Relaxed surfaces of FeMn7 (Im-3m)

Miller indices refer to the conventional cell with roughly a = 6.0 Å. A slab's termination, or an adsorbate's site, needn't be the most stable one. Unless it was free, the lattice is the bulk crystal's, which may come from another functional.

A (110) slab (3 Fe and 21 Mn atoms, net moment 16.2 μB), relaxed in r2SCAN with the first 8 atoms held:
24
Lattice="5.2212 0 0 -1.7404 4.9226 0 0 0 24.9377" pbc="T T F"
Fe 0 0 11.403
Mn 2.611 0 11.403
Mn -0.87 2.461 11.403
Mn 1.74 2.461 11.403
Mn 0.87 1.231 13.535
Mn 3.481 1.231 13.535
Mn 0 3.692 13.535
Mn 2.611 3.692 13.535
Mn 0 0 7.119
Mn 2.611 0 7.111
Mn -0.87 2.461 7.111
Fe 1.74 2.461 7.269
Mn 0.848 1.199 9.301
Mn 3.475 1.235 9.252
Mn 0.006 3.688 9.252
Mn 2.633 3.724 9.301
Fe 1.74 2.461 15.609
Mn 0 0 15.667
Mn 2.611 0 15.693
Mn -0.87 2.461 15.693
Mn 0.901 1.274 17.701
Mn 2.58 3.648 17.701
Mn 3.489 1.225 17.82
Mn -0.008 3.698 17.82

A (100) slab (4 Fe and 28 Mn atoms, net moment 21.9 μB), relaxed in r2SCAN with the first 16 atoms held:
32
Lattice="6.0289 0 0 0 6.0289 0 0 0 24.8306" pbc="T T F"
Mn 0 0 10.154
Mn 3.014 0 10.154
Mn 0 3.014 10.154
Fe 3.014 3.014 10.154
Mn 1.507 1.507 11.662
Mn 4.522 1.507 11.662
Mn 1.507 4.522 11.662
Mn 4.522 4.522 11.662
Fe 0 0 13.169
Mn 3.014 0 13.169
Mn 0 3.014 13.169
Mn 3.014 3.014 13.169
Mn 1.507 1.507 14.676
Mn 4.522 1.507 14.676
Mn 1.507 4.522 14.676
Mn 4.522 4.522 14.676
Mn 3.014 0 7.047
Mn 0 3.014 7.047
Fe 0 0 7.189
Mn 3.014 3.014 7.184
Mn 1.507 1.507 8.638
Mn 4.522 1.507 8.638
Mn 1.507 4.522 8.638
Mn 4.522 4.522 8.638
Mn 0 0 16.241
Mn 3.014 0 16.217
Mn 0 3.014 16.217
Fe 3.014 3.014 16.166
Mn 1.562 1.562 17.713
Mn 4.467 1.562 17.713
Mn 1.562 4.467 17.713
Mn 4.467 4.467 17.713

A (211) slab (5 Fe and 35 Mn atoms, net moment 24.5 μB), relaxed in r2SCAN with the first 16 atoms held:
40
Lattice="5.2212 0 0 0 8.5262 0 0 0 25.3558" pbc="T T F"
Mn 0.87 2.132 10.832
Mn 3.481 2.132 10.832
Mn 0.87 6.395 10.832
Mn 3.481 6.395 10.832
Fe 1.74 0 12.063
Mn 4.351 0 12.063
Mn 1.74 4.263 12.063
Mn 4.351 4.263 12.063
Mn 0 2.132 13.293
Mn 2.611 2.132 13.293
Mn 0 6.395 13.293
Mn 2.611 6.395 13.293
Mn 0.87 0 14.524
Mn 3.481 0 14.524
Mn 0.87 4.263 14.524
Fe 3.481 4.263 14.524
Mn 0.459 0 7.056
Mn 3.352 4.263 7.075
Mn 0.742 4.263 7.267
Fe 3.174 0 7.385
Mn 1.736 2.082 8.3
Mn 1.736 6.444 8.3
Mn 4.356 2.195 8.375
Mn 4.356 6.331 8.375
Mn 0.015 0 9.582
Mn 2.625 4.263 9.56
Mn 2.596 0 9.732
Fe 5.22 4.263 9.668
Mn 4.332 2.185 15.74
Mn 4.332 6.341 15.74
Mn 1.717 2.172 15.776
Mn 1.717 6.354 15.776
Fe 0.025 0 16.844
Mn 2.603 0 16.919
Mn 0.037 4.263 17.116
Mn 2.662 4.263 17.081
Mn 1.005 1.841 18.199
Mn 3.67 1.902 18.159
Mn 3.67 6.624 18.159
Mn 1.005 6.685 18.199

A (310) slab (6 Fe and 42 Mn atoms, net moment 32.8 μB), relaxed in r2SCAN with the first 16 atoms held:
48
Lattice="6.0289 0 0 -3.0145 9.5325 0 0 0 24.7658" pbc="T T F"
Mn 1.507 1.907 10.953
Mn 4.522 1.907 10.953
Mn 0 6.673 10.953
Mn 3.014 6.673 10.953
Mn 0 0 11.906
Fe 3.014 0 11.906
Mn -1.507 4.766 11.906
Mn 1.507 4.766 11.906
Mn 0 2.86 12.86
Mn 3.014 2.86 12.86
Mn -1.507 7.626 12.86
Mn 1.507 7.626 12.86
Mn 1.507 0.953 13.813
Mn 4.522 0.953 13.813
Mn 0 5.72 13.813
Fe 3.014 5.72 13.813
Mn 0 4.868 7.08
Mn 3.014 5.006 7.123
Mn -1.546 9.514 7.113
Mn 1.546 9.514 7.113
Mn 1.475 2.916 8.082
Mn 4.554 2.916 8.082
Fe 3.014 7.533 8.089
Mn 0 7.641 8.118
Mn 0 0.978 9.017
Mn 3.014 0.953 8.995
Mn -1.463 5.677 9.055
Mn 1.463 5.677 9.055
Fe 0 3.815 10.041
Mn 3.014 3.806 9.97
Mn -1.498 8.598 10.028
Mn 1.498 8.598 10.028
Mn 1.508 3.838 14.787
Mn 4.521 3.838 14.787
Mn 0 8.574 14.795
Mn 3.014 8.596 14.781
Fe 0 1.887 15.691
Mn 3.014 1.912 15.729
Mn -1.559 6.653 15.678
Mn 1.559 6.653 15.678
Mn 3.014 4.737 16.699
Mn 0 4.809 16.749
Mn -1.518 9.528 16.729
Mn 1.518 9.528 16.729
Fe 0 7.431 17.47
Mn 1.444 2.72 17.579
Mn 4.585 2.72 17.579
Mn 3.014 7.535 17.67

A (431) slab (9 Fe and 63 Mn atoms, net moment 47.4 μB), relaxed in r2SCAN with the first 28 atoms held:
72
Lattice="5.2212 0 0 1.7404 17.7486 0 0 0 24.9213" pbc="T T F"
Mn 1.74 4.437 10.687
Mn 4.351 4.437 10.687
Mn 2.611 13.311 10.687
Mn 5.221 13.311 10.687
Mn 2.611 2.048 11.278
Fe 5.221 2.048 11.278
Mn 3.481 10.922 11.278
Mn 6.091 10.922 11.278
Mn 1.74 8.533 11.869
Mn 4.351 8.533 11.869
Mn 2.611 17.407 11.869
Mn 5.221 17.407 11.869
Mn 2.611 6.144 12.461
Mn 5.221 6.144 12.461
Fe 3.481 15.018 12.461
Mn 6.091 15.018 12.461
Mn 0.87 3.755 13.052
Mn 3.481 3.755 13.052
Mn 1.74 12.629 13.052
Mn 4.351 12.629 13.052
Mn 1.74 1.365 13.643
Mn 4.351 1.365 13.643
Mn 2.611 10.24 13.643
Fe 5.221 10.24 13.643
Mn 0.87 7.85 14.234
Mn 3.481 7.85 14.234
Mn 1.74 16.725 14.234
Mn 4.351 16.725 14.234
Mn 2.443 0.877 7.202
Mn 5.018 0.965 7.159
Mn 1.573 7.582 7.677
Mn 2.557 16.401 7.672
Mn 4.181 7.523 7.861
Fe 5.114 16.381 7.854
Mn 5.171 5.155 8.317
Mn 6.072 13.889 8.29
Mn 3.46 14.012 8.294
Mn 2.584 5.217 8.399
Mn 0.88 2.729 8.91
Mn 3.502 2.76 8.879
Mn 4.348 11.62 8.87
Fe 1.716 11.578 8.975
Mn 1.753 0.344 9.538
Mn 2.615 9.158 9.536
Mn 5.233 9.251 9.467
Mn 4.39 0.405 9.559
Mn 1.695 15.679 10.041
Mn 0.876 6.842 10.063
Mn 4.294 15.672 10.148
Fe 3.466 6.828 10.174
Mn 2.684 14.379 14.691
Fe 1.759 5.435 14.775
Mn 4.37 5.44 14.864
Mn 5.278 14.376 14.874
Mn 5.247 3.029 15.416
Mn 2.643 3.083 15.395
Mn 6.01 11.898 15.398
Mn 3.416 11.974 15.505
Fe 3.506 0.703 15.881
Mn 4.348 9.555 15.923
Mn 0.885 0.601 16.002
Mn 1.716 9.537 16.012
Mn 2.636 7.048 16.531
Mn 5.275 7.108 16.609
Mn 3.496 15.995 16.595
Mn 6.082 16.225 16.747
Fe 1.997 13.728 16.923
Mn 1.008 4.697 17.103
Mn 3.61 4.655 17.262
Mn 4.726 13.654 17.26
Mn 1.984 2.196 17.647
Mn 4.541 2.079 17.678

A (210) slab (8 Fe and 56 Mn atoms, net moment 44 μB), relaxed in r2SCAN with the first 24 atoms held:
64
Lattice="6.0289 0 0 0 13.481 0 0 0 24.3908" pbc="T T F"
Mn 1.507 4.718 10.51
Mn 4.522 4.718 10.51
Mn 1.507 11.459 10.51
Mn 4.522 11.459 10.51
Fe 0 2.696 11.184
Mn 3.014 2.696 11.184
Mn 0 9.437 11.184
Mn 3.014 9.437 11.184
Mn 1.507 0.674 11.858
Mn 4.522 0.674 11.858
Mn 1.507 7.415 11.858
Mn 4.522 7.415 11.858
Mn 0 5.392 12.532
Mn 3.014 5.392 12.532
Mn 0 12.133 12.532
Fe 3.014 12.133 12.532
Mn 1.507 3.37 13.206
Mn 4.522 3.37 13.206
Mn 1.507 10.111 13.206
Mn 4.522 10.111 13.206
Mn 0 1.348 13.881
Mn 3.014 1.348 13.881
Fe 0 8.089 13.881
Mn 3.014 8.089 13.881
Mn 0 1.46 7.108
Mn 3.014 8.235 7.101
Mn 0 8.359 7.14
Fe 3.014 1.554 7.327
Mn 1.547 12.853 7.701
Mn 4.482 12.853 7.701
Mn 1.552 6.177 7.859
Mn 4.477 6.177 7.859
Mn 3.014 4.021 8.439
Mn 0 4.06 8.496
Fe 0 10.718 8.491
Mn 3.014 10.798 8.509
Mn 1.453 2.038 9.223
Mn 4.576 2.038 9.223
Mn 1.525 8.748 9.166
Mn 4.504 8.748 9.166
Mn 3.014 0.006 9.806
Mn 0 6.737 9.826
Mn 0 13.463 9.771
Fe 3.014 6.763 9.893
Mn 1.549 12.8 14.529
Mn 4.48 12.8 14.529
Mn 1.486 6.09 14.583
Mn 4.543 6.09 14.583
Mn 0 4.015 15.246
Fe 3.014 4.025 15.192
Mn 0 10.783 15.213
Mn 3.014 10.785 15.255
Mn 1.57 2.016 15.9
Mn 4.459 2.016 15.9
Mn 1.471 8.741 15.866
Mn 4.558 8.741 15.866
Fe 0 13.404 16.521
Mn 3.014 6.643 16.601
Mn 3.014 13.437 16.641
Mn 0 6.663 16.654
Mn 1.565 4.532 17.199
Mn 4.464 4.532 17.199
Mn 1.447 11.429 17.254
Mn 4.582 11.429 17.254

A (431) slab (9 Fe and 63 Mn atoms, net moment 48.6 μB), relaxed in r2SCAN with the first 32 atoms held:
72
Lattice="5.2212 0 0 1.7404 17.7486 0 0 0 25.5125" pbc="T T F"
Mn 1.74 4.437 10.687
Mn 4.351 4.437 10.687
Mn 2.611 13.311 10.687
Mn 5.221 13.311 10.687
Mn 2.611 2.048 11.278
Fe 5.221 2.048 11.278
Mn 3.481 10.922 11.278
Mn 6.091 10.922 11.278
Mn 1.74 8.533 11.869
Mn 4.351 8.533 11.869
Mn 2.611 17.407 11.869
Mn 5.221 17.407 11.869
Mn 2.611 6.144 12.461
Mn 5.221 6.144 12.461
Fe 3.481 15.018 12.461
Mn 6.091 15.018 12.461
Mn 0.87 3.755 13.052
Mn 3.481 3.755 13.052
Mn 1.74 12.629 13.052
Mn 4.351 12.629 13.052
Mn 1.74 1.365 13.643
Mn 4.351 1.365 13.643
Mn 2.611 10.24 13.643
Fe 5.221 10.24 13.643
Mn 0.87 7.85 14.234
Mn 3.481 7.85 14.234
Mn 1.74 16.725 14.234
Mn 4.351 16.725 14.234
Fe 1.74 5.461 14.825
Mn 4.351 5.461 14.825
Mn 2.611 14.335 14.825
Mn 5.221 14.335 14.825
Mn 2.407 0.89 7.194
Mn 4.982 0.964 7.153
Mn 2.542 16.404 7.669
Fe 5.09 16.398 7.852
Mn 6.064 13.903 8.278
Mn 3.455 14.014 8.308
Mn 2.524 5.321 8.407
Mn 5.096 5.296 8.418
Mn 0.828 2.781 8.892
Mn 3.448 2.801 8.852
Mn 4.399 11.624 8.882
Fe 1.741 11.614 8.998
Mn 2.626 9.104 9.429
Mn 1.721 0.372 9.531
Mn 5.233 9.184 9.478
Mn 4.358 0.433 9.552
Mn 1.683 15.691 10.035
Fe 3.568 6.838 10.145
Mn 0.979 6.864 10.083
Mn 4.279 15.683 10.154
Mn 2.638 3.069 15.446
Mn 5.254 3.052 15.421
Mn 6.007 11.903 15.401
Mn 3.411 11.959 15.523
Fe 3.523 0.67 15.929
Mn 4.336 9.566 15.922
Mn 0.902 0.638 16.048
Mn 1.699 9.559 16.009
Mn 2.599 7.104 16.53
Mn 5.235 7.147 16.603
Mn 3.515 15.963 16.65
Mn 6.118 16.069 16.595
Fe 1.987 13.676 17.04
Mn 0.934 4.758 17.106
Mn 3.533 4.748 17.215
Mn 4.703 13.642 17.26
Mn 4.439 2.268 17.712
Mn 1.854 2.332 17.795
Mn 4.575 17.717 18.243
Mn 1.966 17.654 18.438

A (321) slab (7 Fe and 49 Mn atoms, net moment 37.5 μB), relaxed in r2SCAN with the first 20 atoms held:
56
Lattice="5.2212 0 0 -1.7404 13.0239 0 0 0 25.559" pbc="T T F"
Mn 1.74 0.93 11.168
Mn 4.351 0.93 11.168
Mn 0.87 7.442 11.168
Fe 3.481 7.442 11.168
Mn 1.74 5.117 11.974
Mn 4.351 5.117 11.974
Mn 0.87 11.628 11.974
Mn 3.481 11.628 11.974
Fe 0 2.791 12.78
Mn 2.611 2.791 12.78
Mn -0.87 9.303 12.78
Mn 1.74 9.303 12.78
Mn 0.87 0.465 13.585
Mn 3.481 0.465 13.585
Mn 0 6.977 13.585
Mn 2.611 6.977 13.585
Mn 0.87 4.651 14.391
Mn 3.481 4.651 14.391
Fe 0 11.163 14.391
Mn 2.611 11.163 14.391
Mn -0.219 12.661 7.077
Mn 2.394 12.612 7.279
Mn 3.949 3.733 7.856
Mn 3.378 10.289 7.924
Mn 0.792 10.359 7.999
Fe 1.441 3.692 8.187
Mn -0.034 1.489 8.712
Mn 1.731 7.92 8.722
Mn 2.585 1.37 8.772
Mn -0.893 7.914 8.826
Mn 0.045 5.55 9.473
Mn -0.903 12.135 9.515
Mn 2.672 5.639 9.571
Fe 1.698 12.11 9.638
Mn -0.038 9.78 10.346
Mn 2.581 9.758 10.328
Mn 3.502 3.265 10.353
Mn 0.864 3.23 10.493
Mn 4.435 2.342 15.146
Mn 0.86 8.876 15.18
Mn 3.471 8.86 15.222
Mn 1.818 2.362 15.28
Fe 1.644 6.514 15.947
Mn 4.24 6.482 16.018
Mn 0.866 12.936 15.965
Mn -1.72 12.996 15.982
Mn -0.005 4.212 16.81
Mn -0.831 10.668 16.846
Mn 2.603 4.366 16.921
Mn 1.771 10.646 16.889
Fe 3.593 1.868 17.497
Mn 0.123 8.204 17.521
Mn 2.692 8.162 17.558
Mn 0.917 1.869 17.685
Mn 0.226 12.646 18.402
Mn 2.798 12.713 18.356

A (321) slab (7 Fe and 49 Mn atoms, net moment 37.4 μB), relaxed in r2SCAN with the first 24 atoms held:
56
Lattice="5.2212 0 0 -1.7404 13.0239 0 0 0 24.7534" pbc="T T F"
Mn 1.74 5.117 10.363
Mn 4.351 5.117 10.363
Mn 0.87 11.628 10.363
Mn 3.481 11.628 10.363
Fe 0 2.791 11.168
Mn 2.611 2.791 11.168
Mn -0.87 9.303 11.168
Mn 1.74 9.303 11.168
Mn 0.87 0.465 11.974
Mn 3.481 0.465 11.974
Mn 0 6.977 11.974
Mn 2.611 6.977 11.974
Mn 0.87 4.651 12.78
Mn 3.481 4.651 12.78
Fe 0 11.163 12.78
Mn 2.611 11.163 12.78
Mn 1.74 2.326 13.585
Mn 4.351 2.326 13.585
Mn 0.87 8.838 13.585
Mn 3.481 8.838 13.585
Mn 0 0 14.391
Mn 2.611 0 14.391
Mn -0.87 6.512 14.391
Fe 1.74 6.512 14.391
Mn 1.57 7.987 7.078
Mn 2.458 1.258 7.208
Mn 5.031 1.325 7.157
Mn -1.041 7.942 7.272
Mn -0.051 5.625 7.943
Mn -0.923 12.084 7.879
Mn 2.583 5.692 8.012
Fe 1.658 12.086 8.012
Mn 0.881 3.256 8.742
Mn 3.504 3.281 8.708
Mn 0.007 9.802 8.726
Mn 2.61 9.72 8.784
Mn 0.881 7.46 9.526
Mn 1.744 0.937 9.571
Mn 4.379 0.986 9.597
Fe 3.468 7.455 9.638
Mn -0.79 10.724 15.063
Mn 0.021 4.182 15.208
Mn 2.629 4.211 15.187
Mn 1.805 10.718 15.237
Fe 3.422 1.851 15.948
Mn 0.806 1.799 16.032
Mn 2.559 8.289 16
Mn -0.034 8.379 16.083
Mn 0.926 6.004 16.752
Mn 0.028 12.519 16.809
Mn 3.525 5.99 16.856
Mn 2.621 12.694 16.945
Fe 3.759 10.254 17.346
Mn 1.914 3.556 17.516
Mn 4.483 3.501 17.551
Mn 1.262 10.219 17.677

A (111) slab (6 Fe and 42 Mn atoms, net moment 30.5 μB), relaxed in r2SCAN with the first 16 atoms held:
48
Lattice="8.5262 0 0 4.2631 7.3839 0 0 0 23.8522" pbc="T T F"
Fe 4.263 2.461 10.621
Mn 8.526 2.461 10.621
Mn 6.395 6.153 10.621
Mn 10.658 6.153 10.621
Mn 0 0 11.491
Mn 4.263 0 11.491
Mn 2.132 3.692 11.491
Mn 6.395 3.692 11.491
Mn 2.132 1.231 12.361
Mn 6.395 1.231 12.361
Mn 4.263 4.923 12.361
Fe 8.526 4.923 12.361
Mn 4.263 2.461 13.231
Mn 8.526 2.461 13.231
Mn 6.395 6.153 13.231
Mn 10.658 6.153 13.231
Mn 2.031 1.173 7.171
Mn 6.495 1.173 7.171
Mn 4.263 5.039 7.171
Fe 8.526 4.923 7.307
Mn 8.526 2.424 8.124
Mn 4.263 2.461 8.13
Mn 6.362 6.172 8.124
Mn 10.69 6.172 8.124
Mn 6.4 3.695 8.711
Mn 10.652 3.695 8.711
Mn 8.526 7.378 8.711
Fe 0 0 8.838
Mn 2.137 1.234 9.737
Mn 6.389 1.234 9.737
Mn 4.263 4.916 9.737
Mn 8.526 4.923 9.821
Fe 0 0 14.081
Mn 6.409 3.7 14.154
Mn 10.643 3.7 14.154
Mn 8.526 7.367 14.154
Mn 2.093 1.208 15.049
Mn 6.433 1.208 15.049
Mn 4.263 4.967 15.049
Mn 8.526 4.923 15.114
Fe 4.263 2.461 15.535
Mn 8.526 2.47 15.786
Mn 6.403 6.149 15.786
Mn 10.65 6.149 15.786
Mn 0 0 16.617
Mn 4.263 0.304 16.723
Mn 2.395 3.54 16.723
Mn 6.131 3.54 16.723

A (210) slab (8 Fe and 56 Mn atoms, net moment 43.8 μB), relaxed in r2SCAN with the first 28 atoms held:
64
Lattice="6.0289 0 0 0 13.481 0 0 0 25.0648" pbc="T T F"
Fe 0 2.696 10.51
Mn 3.014 2.696 10.51
Mn 0 9.437 10.51
Mn 3.014 9.437 10.51
Mn 1.507 0.674 11.184
Mn 4.522 0.674 11.184
Mn 1.507 7.415 11.184
Mn 4.522 7.415 11.184
Mn 0 5.392 11.858
Mn 3.014 5.392 11.858
Mn 0 12.133 11.858
Fe 3.014 12.133 11.858
Mn 1.507 3.37 12.532
Mn 4.522 3.37 12.532
Mn 1.507 10.111 12.532
Mn 4.522 10.111 12.532
Mn 0 1.348 13.206
Mn 3.014 1.348 13.206
Fe 0 8.089 13.206
Mn 3.014 8.089 13.206
Mn 1.507 6.066 13.881
Mn 4.522 6.066 13.881
Mn 1.507 12.807 13.881
Mn 4.522 12.807 13.881
Mn 0 4.044 14.555
Fe 3.014 4.044 14.555
Mn 0 10.785 14.555
Mn 3.014 10.785 14.555
Mn 1.452 12.84 7.135
Mn 4.577 12.84 7.135
Mn 0 4.131 7.78
Mn 3.014 4.29 7.817
Mn 3.014 10.827 7.765
Fe 0 10.876 7.892
Mn 1.482 2.078 8.498
Mn 4.546 2.078 8.498
Mn 1.55 8.754 8.457
Mn 4.479 8.754 8.457
Mn 3.014 0.013 9.127
Mn 0 0.025 9.176
Fe 3.014 6.635 9.164
Mn 0 6.732 9.168
Mn 1.476 4.676 9.834
Mn 4.553 4.676 9.834
Mn 1.554 11.478 9.874
Mn 4.475 11.478 9.874
Mn 1.459 8.769 15.17
Mn 4.57 8.769 15.17
Mn 1.52 2.03 15.253
Mn 4.509 2.03 15.253
Mn 0 6.754 15.869
Mn 3.014 6.801 15.947
Fe 0 13.44 15.869
Mn 3.014 13.456 15.898
Mn 1.547 4.666 16.521
Mn 4.482 4.666 16.521
Mn 1.496 11.415 16.603
Mn 4.533 11.415 16.603
Fe 3.014 9.257 17.062
Mn 0 2.581 17.272
Mn 3.014 2.6 17.325
Mn 0 9.328 17.282
Mn 1.454 0.466 17.86
Mn 4.575 0.466 17.86

A (411) slab (8 Fe and 56 Mn atoms, net moment 43.8 μB), relaxed in r2SCAN with the first 24 atoms held:
64
Lattice="8.5262 0 0 -4.2631 9.0434 0 0 0 24.9377" pbc="T T F"
Mn 2.132 1.507 10.693
Mn 6.395 1.507 10.693
Fe 0 6.029 10.693
Mn 4.263 6.029 10.693
Mn 0 3.517 11.403
Mn 4.263 3.517 11.403
Mn -2.132 8.039 11.403
Mn 2.132 8.039 11.403
Fe 0 1.005 12.114
Mn 4.263 1.005 12.114
Mn -2.132 5.526 12.114
Mn 2.132 5.526 12.114
Mn 2.132 3.014 12.824
Mn 6.395 3.014 12.824
Mn 0 7.536 12.824
Mn 4.263 7.536 12.824
Mn 2.132 0.502 13.535
Mn 6.395 0.502 13.535
Mn 0 5.024 13.535
Fe 4.263 5.024 13.535
Mn 0 2.512 14.245
Mn 4.263 2.512 14.245
Mn -2.132 7.034 14.245
Mn 2.132 7.034 14.245
Mn 0 0.669 7.044
Mn -2.318 5.335 7.107
Mn 2.318 5.335 7.107
Mn 4.263 0.689 7.212
Mn 2.233 2.586 7.84
Mn 6.293 2.586 7.84
Mn 0 7.102 7.817
Fe 4.263 7.103 7.942
Mn -2.162 8.995 8.444
Mn 2.162 8.995 8.444
Mn 0 4.562 8.475
Mn 4.263 4.49 8.571
Mn 0 2.033 9.209
Fe 4.263 2.039 9.328
Mn -2.077 6.522 9.317
Mn 2.077 6.522 9.317
Mn 2.112 4.034 9.985
Mn 6.414 4.034 9.985
Mn 0 8.538 9.984
Mn 4.263 8.57 10.016
Fe 4.263 0.017 14.925
Mn 2.159 4.529 14.944
Mn 6.367 4.529 14.944
Mn 4.263 9.012 14.965
Mn 4.263 6.461 15.56
Mn 2.148 2.02 15.672
Mn 6.378 2.02 15.672
Mn 0 6.61 15.711
Fe 0 4.075 16.372
Mn -2.072 8.581 16.393
Mn 2.072 8.581 16.393
Mn 4.263 4.034 16.45
Mn 0 1.447 17.105
Mn 4.263 1.443 17.083
Mn -2.165 6.009 17.099
Mn 2.165 6.009 17.099
Fe 4.263 7.764 17.592
Mn 1.973 3.404 17.795
Mn 6.553 3.404 17.795
Mn 0 7.932 17.868

A (211) slab (5 Fe and 35 Mn atoms, net moment 26.5 μB), relaxed in r2SCAN with the first 12 atoms held:
40
Lattice="5.2212 0 0 0 8.5262 0 0 0 26.5864" pbc="T T F"
Mn 0.87 2.132 12.063
Mn 3.481 2.132 12.063
Mn 0.87 6.395 12.063
Mn 3.481 6.395 12.063
Fe 1.74 0 13.293
Mn 4.351 0 13.293
Mn 1.74 4.263 13.293
Mn 4.351 4.263 13.293
Mn 0 2.132 14.524
Mn 2.611 2.132 14.524
Mn 0 6.395 14.524
Mn 2.611 6.395 14.524
Mn 2.398 1.975 7.23
Mn 4.968 2.037 7.183
Mn 3.419 4.263 8.292
Mn 0.809 8.479 8.29
Mn 0.803 4.231 8.442
Fe 3.373 0.005 8.472
Mn 1.801 6.399 9.538
Mn 1.714 2.133 9.624
Mn 4.345 2.219 9.626
Mn 4.405 6.318 9.619
Mn 2.651 4.279 10.808
Mn 5.213 8.519 10.787
Fe 0.03 4.267 10.88
Mn 2.593 8.52 10.886
Fe 3.451 4.267 15.706
Mn 0.888 8.52 15.7
Mn 0.83 4.279 15.778
Mn 3.489 8.519 15.8
Mn 1.767 2.133 16.962
Mn 4.357 2.219 16.961
Mn 4.297 6.318 16.967
Mn 1.68 6.399 17.049
Fe 0.108 0.005 18.115
Mn 2.678 4.231 18.145
Mn 0.062 4.263 18.294
Mn 2.672 8.479 18.297
Mn 1.083 1.975 19.356
Mn 3.734 2.037 19.404

A (510) slab (9 Fe and 63 Mn atoms, net moment 49.9 μB), relaxed in r2SCAN with the first 28 atoms held:
72
Lattice="6.0289 0 0 -3.0145 15.3707 0 0 0 24.9213" pbc="T T F"
Mn 0 5.321 10.687
Mn 3.014 5.321 10.687
Mn -1.507 13.006 10.687
Mn 1.507 13.006 10.687
Mn 1.507 0.591 11.278
Mn 4.522 0.591 11.278
Mn 0 8.277 11.278
Fe 3.014 8.277 11.278
Mn 1.507 3.547 11.869
Mn 4.522 3.547 11.869
Mn 0 11.232 11.869
Mn 3.014 11.232 11.869
Mn 1.507 6.503 12.461
Mn 4.522 6.503 12.461
Mn 0 14.188 12.461
Fe 3.014 14.188 12.461
Mn 0 1.774 13.052
Mn 3.014 1.774 13.052
Mn -1.507 9.459 13.052
Mn 1.507 9.459 13.052
Fe 0 4.729 13.643
Mn 3.014 4.729 13.643
Mn -1.507 12.415 13.643
Mn 1.507 12.415 13.643
Mn 1.507 0 14.234
Mn 4.522 0 14.234
Mn 0 7.685 14.234
Mn 3.014 7.685 14.234
Mn 3.014 3.058 7.12
Mn 0 3.178 7.073
Mn 3.014 5.977 7.648
Mn -1.47 13.579 7.7
Mn 1.47 13.579 7.7
Fe 0 5.953 7.796
Mn 0 8.921 8.247
Mn 1.538 1.239 8.317
Mn 4.491 1.239 8.317
Mn 3.014 8.87 8.344
Mn 1.525 4.157 8.9
Mn 4.504 4.157 8.9
Fe 0 11.693 8.852
Mn 3.014 11.794 8.872
Mn 1.505 7.108 9.498
Mn 4.524 7.108 9.498
Mn 0 14.795 9.461
Mn 3.014 14.766 9.461
Mn 0 2.379 10.062
Fe 3.014 2.399 10.119
Mn -1.521 10.028 10.113
Mn 1.521 10.028 10.113
Fe 0 10.631 14.798
Mn 3.014 10.638 14.826
Mn 1.503 2.98 14.857
Mn 4.526 2.98 14.857
Mn 1.463 5.889 15.386
Mn 4.565 5.889 15.386
Mn 0 13.568 15.452
Mn 3.014 13.567 15.468
Mn 0 1.177 16.04
Fe 3.014 1.155 15.994
Mn -1.49 8.898 16.063
Mn 1.49 8.898 16.063
Mn 0 4.119 16.643
Mn -1.45 11.746 16.6
Mn 1.45 11.746 16.6
Mn 3.014 4.195 16.687
Fe 3.014 6.902 17.056
Mn 0 7.024 17.241
Mn -1.462 14.78 17.213
Mn 1.462 14.78 17.213
Mn 1.57 2.22 17.762
Mn 4.459 2.22 17.762

A (510) slab (9 Fe and 63 Mn atoms, net moment 49.7 μB), relaxed in r2SCAN with the first 32 atoms held:
72
Lattice="6.0289 0 0 -3.0145 15.3707 0 0 0 24.3301" pbc="T T F"
Mn 1.507 0 10.096
Mn 4.522 0 10.096
Mn 0 7.685 10.096
Mn 3.014 7.685 10.096
Mn 1.507 2.956 10.687
Mn 4.522 2.956 10.687
Fe 0 10.641 10.687
Mn 3.014 10.641 10.687
Mn 1.507 5.912 11.278
Mn 4.522 5.912 11.278
Mn 0 13.597 11.278
Mn 3.014 13.597 11.278
Mn 0 1.182 11.869
Fe 3.014 1.182 11.869
Mn -1.507 8.868 11.869
Mn 1.507 8.868 11.869
Mn 0 4.138 12.461
Mn 3.014 4.138 12.461
Mn -1.507 11.824 12.461
Mn 1.507 11.824 12.461
Mn 0 7.094 13.052
Fe 3.014 7.094 13.052
Mn -1.507 14.78 13.052
Mn 1.507 14.78 13.052
Mn 1.507 2.365 13.643
Mn 4.522 2.365 13.643
Mn 0 10.05 13.643
Mn 3.014 10.05 13.643
Mn 1.507 5.321 14.234
Mn 4.522 5.321 14.234
Mn 0 13.006 14.234
Fe 3.014 13.006 14.234
Mn 1.465 0.576 7.117
Mn 4.564 0.576 7.117
Mn 0 8.365 7.104
Fe 3.014 8.475 7.271
Mn 1.453 3.631 7.726
Mn 4.576 3.631 7.726
Mn 0 11.256 7.74
Mn 3.014 11.271 7.688
Mn 1.483 6.474 8.267
Mn 4.546 6.474 8.267
Fe 3.014 14.05 8.258
Mn 0 14.169 8.285
Mn 3.014 1.791 8.847
Mn 0 1.806 8.858
Mn -1.488 9.501 8.924
Mn 1.488 9.501 8.924
Fe 0 4.743 9.528
Mn 3.014 4.731 9.484
Mn -1.485 12.395 9.52
Mn 1.485 12.395 9.52
Mn 0 0.578 14.849
Mn -1.528 8.274 14.801
Mn 1.528 8.274 14.801
Mn 3.014 0.597 14.852
Fe 0 3.513 15.405
Mn -1.524 11.223 15.423
Mn 1.524 11.223 15.423
Mn 3.014 3.532 15.452
Mn 3.014 6.495 16.025
Mn -1.531 14.149 16.024
Mn 1.531 14.149 16.024
Mn 0 6.559 16.107
Fe 0 9.417 16.507
Mn 1.465 1.779 16.63
Mn 4.563 1.779 16.63
Mn 3.014 9.411 16.678
Mn 1.449 4.593 17.158
Mn 4.58 4.593 17.158
Mn 3.014 12.329 17.199
Mn 0 12.184 17.254
